Relaxed point defects in PoBi3Ac4 (Pm-3m)

Each is one defect in a periodic cell, named by the atoms that it adds and removes. Nearby atoms may have rearranged, and its site needn't be the most stable one. Unless it was free, the lattice is the bulk crystal's, which may come from another functional.

One interstitial H atom (Ac4Bi3HPo), relaxed in r2SCAN+rVV10 with the lattice free:
9
Lattice="6.8602 0.106 -0.1063 6.9663 6.9662 -0.2126 6.7543 0.0002 6.7539" pbc="T T T"
Po 13.72 6.968 -0.068
Bi 7.061 3.761 3.14
Ac 10.509 3.757 3.143
Bi 3.652 0.203 3.246
Ac 7.099 0.347 3.56
H 8.365 1.613 5.287
Ac 13.96 3.447 6.447
Ac 10.093 0.347 6.553
Bi 10.513 3.761 6.592
